Relaxed structures: Pm-3m YMg(111) on P63/mmc Ti2AlC(0001)

1 cell of YMg(111) on 3 of Ti2AlC(0001), with [1-10] along [1-100]; the film is strained by −1.7% and −1.7% in the plane and +0.6% along its normal. The learned potential PET-MAD placed the film on the substrate, for up to three pairs of terminations. DFT then relaxed up to 6 Å on each side of the interface, with the rest of the substrate held and the rest of the film rigid, and the same atoms of each slab alone.

The interface (6 Al, 6 C, 6 Mg, 12 Ti and 6 Y atoms), relaxed in r2SCAN+rVV10:
36
Lattice="0 5.2862 0 -4.578 -2.6431 0 0 0 38.4" pbc="T T F"
Ti -4.577 -0.884 6.996
Ti -3.051 1.76 6.996
Ti -1.525 4.403 6.996
C -3.05 -0.003 8.146
C -4.576 2.64 8.146
C -1.524 2.64 8.146
Ti -4.575 0.878 9.294
Ti -1.523 0.879 9.294
Ti -3.049 3.522 9.294
Al -1.526 -0.881 11.553
Al -3.052 1.762 11.553
Al 0 1.762 11.553
Ti -4.567 0.885 13.818
Ti -1.536 0.884 13.818
Ti -3.052 3.51 13.818
C -3.053 0.013 14.965
C -4.563 2.634 14.966
C -1.538 2.631 14.965
Ti -1.525 4.402 16.048
Ti -4.577 -0.885 16.054
Ti -3.051 1.76 16.223
Al -3.041 -0.909 18.367
Al -0.787 0.434 18.372
Al -0.75 3.098 18.366
Y -3.052 1.756 19.87
Mg -0.002 1.754 20.803
Y -1.526 4.402 21.503
Mg -3.058 1.752 22.98
Y -0.005 1.754 23.941
Mg -1.536 4.39 25.102
Y -3.062 1.747 26.206
Mg -0.007 1.747 27.225
Y -1.536 4.39 28.404
Mg -3.061 1.746 29.628
Y -0.011 1.745 30.424
Mg -1.539 4.389 31.47

The strained slab of Pm-3m YMg(111) alone (6 Mg and 6 Y atoms), relaxed in r2SCAN+rVV10:
12
Lattice="0 5.2862 0 -4.578 -2.6431 0 0 0 25.6" pbc="T T F"
Y -3.058 1.77 6.889
Mg -0.011 1.762 7.941
Y -1.537 -0.879 8.981
Mg -3.063 1.768 10.123
Y -0.016 1.76 11.223
Mg -1.544 -0.885 12.325
Y -3.07 1.758 13.429
Mg -0.015 1.758 14.448
Y -1.544 -0.885 15.627
Mg -3.07 1.757 16.85
Y -0.019 1.756 17.647
Mg -1.547 -0.886 18.693

The interface (6 Al, 6 C, 6 Mg, 12 Ti and 6 Y atoms), relaxed in r2SCAN+rVV10:
36
Lattice="0 5.2862 0 -4.578 -2.6431 0 0 0 38.4" pbc="T T F"
Al -4.572 -0.883 6.657
Al -3.046 1.76 6.657
Al -1.52 4.403 6.657
Ti -4.577 0.881 8.89
Ti -1.525 0.881 8.89
Ti -3.051 3.524 8.89
C -3.051 -0.001 10.054
C -4.577 2.642 10.054
C -1.525 2.642 10.054
Ti -4.577 -0.881 11.2
Ti -3.051 1.762 11.2
Ti -1.525 4.405 11.2
Al -3.052 -1.762 13.449
Al -1.526 0.881 13.449
Al 0 3.524 13.449
Ti -1.527 -0.879 15.719
Ti -3.051 1.764 15.697
Ti 0 1.765 15.718
C -3.055 0.01 16.862
C -4.571 2.644 16.864
C -1.53 2.64 16.864
Ti -3.046 -1.752 18.004
Ti -1.52 0.874 18.004
Ti -0.007 3.527 18.006
Y -3.005 1.749 20.502
Mg -4.535 -0.897 20.711
Y -1.482 4.387 22.039
Mg -3.013 1.739 23.478
Y -4.54 -0.899 24.147
Mg -1.496 4.381 25.448
Y -3.022 1.738 26.552
Mg -4.544 -0.905 27.571
Y -1.496 4.381 28.749
Mg -3.021 1.738 29.973
Y -4.549 -0.907 30.77
Mg -1.498 4.38 31.816

The interface (6 Al, 6 C, 6 Mg, 12 Ti and 6 Y atoms), relaxed in r2SCAN+rVV10:
36
Lattice="0 5.2862 0 -4.578 -2.6431 0 0 0 38.4" pbc="T T F"
Al -4.572 -0.883 6.594
Al -3.046 1.76 6.594
Al -1.52 4.403 6.594
Ti -4.577 0.881 8.826
Ti -1.525 0.881 8.826
Ti -3.051 3.524 8.826
C -3.051 -0.001 9.99
C -4.577 2.642 9.99
C -1.525 2.642 9.99
Ti -4.577 -0.881 11.136
Ti -3.051 1.762 11.136
Ti -1.525 4.405 11.136
Al -3.052 -1.762 13.385
Al -1.526 0.881 13.385
Al 0 3.524 13.385
Ti -1.529 -0.882 15.645
Ti -3.054 1.761 15.634
Ti -0.005 1.76 15.65
C -3.051 -0.004 16.798
C -0.008 -0.003 16.801
C -1.529 2.647 16.799
Ti -4.555 0.891 17.927
Ti -1.551 0.894 17.936
Ti -3.056 3.498 17.929
Mg -1.539 4.382 20.293
Y -3.059 1.742 20.983
Mg -0.005 1.736 22.011
Y -1.53 4.371 23.407
Mg -3.058 1.723 24.374
Y -0.008 1.718 25.477
Mg -1.534 4.361 26.581
Y -3.064 1.718 27.652
Mg -0.008 1.719 28.773
Y -1.533 4.362 29.917
Mg -3.056 1.718 30.931
Y -0.008 1.717 31.969

The strained slab of Pm-3m YMg(111) alone (6 Mg and 6 Y atoms), relaxed in r2SCAN+rVV10:
12
Lattice="0 5.2862 0 -4.578 -2.6431 0 0 0 25.6" pbc="T T F"
Mg -1.529 4.364 6.89
Y -3.056 1.722 7.981
Mg -0.006 1.718 8.748
Y -1.533 4.363 9.996
Mg -3.058 1.723 11.153
Y -0.006 1.727 12.191
Mg -1.532 4.37 13.295
Y -3.061 1.726 14.366
Mg -0.006 1.728 15.486
Y -1.531 4.37 16.631
Mg -3.053 1.727 17.644
Y -0.005 1.726 18.683
